Relaxed structures: MgCd4S5

The amount of Te in MgCd4S5 was varied, by putting it in place of one S atom (next to 3 Cd and 1 Mg) in cells of 40 and 10 atoms. In each cell the atoms and the lattice relaxed.

Te substituting for S (next to 3 Cd and 1 Mg) in MgCd4S5 (I-4), 5% Te, relaxed in r2SCAN (VASP):
40
Lattice="-9.2815 0.0055 5.8757 -9.2751 0.0038 -5.8657 0.0015 -9.2724 5.8694" pbc="T T T"
Cd -8.496 -2.683 -3.063
Cd -12.071 -0.88 -2.902
Te -6.446 -3.744 -1.524
S -10.192 -1.739 -1.414
Cd -11.088 -3.681 -0.042
Cd -14.859 -1.868 0.008
Cd -7.479 -5.707 0.145
Cd -5.522 -1.73 0.15
S -11.076 -8.376 1.422
S -16.763 -0.84 1.369
S -9.322 -4.644 1.535
S -12.973 -2.815 1.454
S -7.496 -0.845 1.489
S -5.521 -6.474 1.59
S -3.711 -2.817 1.576
Mg -13.721 -4.726 2.768
Cd -12.034 -0.942 2.917
Cd -6.495 -8.39 2.972
Cd -10.182 -6.558 2.984
Mg -4.637 -4.629 2.951
Cd -8.345 -2.76 2.955
S -2.81 -5.502 4.338
S -4.586 -9.265 4.405
S -13.946 -9.243 4.424
S -12.089 -5.583 4.358
S -6.442 -3.737 4.353
S -17.718 -7.478 4.463
S -8.349 -7.489 4.479
S -10.195 -1.82 4.454
Cd -3.652 -7.388 5.831
Cd -11.216 -3.702 5.839
Mg -9.321 -0.009 5.848
Mg -9.27 -9.257 5.899
Cd -13.007 -7.398 5.91
Cd -7.401 -5.556 5.865
S -11.086 -8.371 7.291
S -5.514 -6.483 7.326
S -9.324 -4.64 7.273
Cd -6.531 -8.277 8.844
Cd -10.219 -6.486 8.788

Te substituting for S (next to 3 Cd and 1 Mg) in MgCd4S5 (I-4), 5% Te, relaxed in PBEsol (VASP):
40
Lattice="-9.214 0.0028 5.8305 -9.2105 0.0015 -5.825 0.0004 -9.2085 5.8267" pbc="T T T"
Cd -8.429 -2.67 -3.042
Cd -11.986 -0.875 -2.883
Te -6.397 -3.72 -1.511
S -10.122 -1.74 -1.418
Cd -11.009 -3.658 -0.046
Cd -14.755 -1.856 0.002
Cd -7.43 -5.667 0.137
Cd -5.48 -1.72 0.145
S -11.012 -8.31 1.421
S -12.877 -2.782 1.429
S -16.634 -0.842 1.365
S -9.257 -4.613 1.517
S -7.431 -0.85 1.486
S -5.492 -6.441 1.566
S -3.678 -2.788 1.555
Mg -13.611 -4.703 2.736
Cd -6.448 -8.333 2.949
Mg -4.608 -4.598 2.926
Cd -8.288 -2.748 2.93
Cd -11.952 -0.937 2.895
Cd -10.109 -6.507 2.959
S -11.993 -5.555 4.34
S -2.784 -5.472 4.317
S -6.41 -3.707 4.331
S -13.847 -9.185 4.389
S -4.557 -9.203 4.373
S -17.587 -7.421 4.416
S -8.285 -7.427 4.434
S -10.129 -1.823 4.408
Cd -3.634 -7.341 5.79
Cd -7.355 -5.518 5.822
Cd -11.13 -3.681 5.798
Mg -9.257 -0.012 5.804
Mg -9.204 -9.196 5.855
Cd -12.917 -7.358 5.865
S -11.018 -8.309 7.247
S -9.257 -4.609 7.223
S -5.489 -6.451 7.264
Cd -10.147 -6.44 8.723
Cd -6.48 -8.227 8.78

Te substituting for S (next to 3 Cd and 1 Mg) in MgCd4S5 (I-4), 20% Te, relaxed in r2SCAN (VASP):
10
Lattice="0.0121 -0.0038 -5.9813 4.7358 -4.7188 -3.0032 -4.7074 -4.7025 -2.9841" pbc="T T T"
Cd -0.851 -6.512 -8.82
S -2.839 -5.563 -7.527
Te 2.897 -3.81 -7.54
S 0.999 -7.603 -7.429
Cd -1.887 -3.749 -5.982
Cd 1.831 -5.76 -5.841
S -0.05 -4.704 -4.476
Mg -4.543 -4.803 -3.148
Cd 0.833 -2.73 -3.129
S -0.92 -1.881 -1.458

Te substituting for S (next to 3 Cd and 1 Mg) in MgCd4S5 (I-4), 20% Te, relaxed in PBEsol (VASP):
10
Lattice="0.0061 -0.0033 -5.9374 4.6907 -4.6777 -2.9762 -4.6801 -4.6733 -2.9665" pbc="T T T"
Cd -0.864 -6.46 -8.756
S -2.825 -5.529 -7.456
Te 2.862 -3.773 -7.474
S 0.977 -7.528 -7.381
Cd -1.881 -3.722 -5.936
Cd 1.802 -5.711 -5.798
S -0.062 -4.668 -4.44
Mg -4.511 -4.778 -3.138
Cd 0.822 -2.716 -3.104
S -0.927 -1.88 -1.458
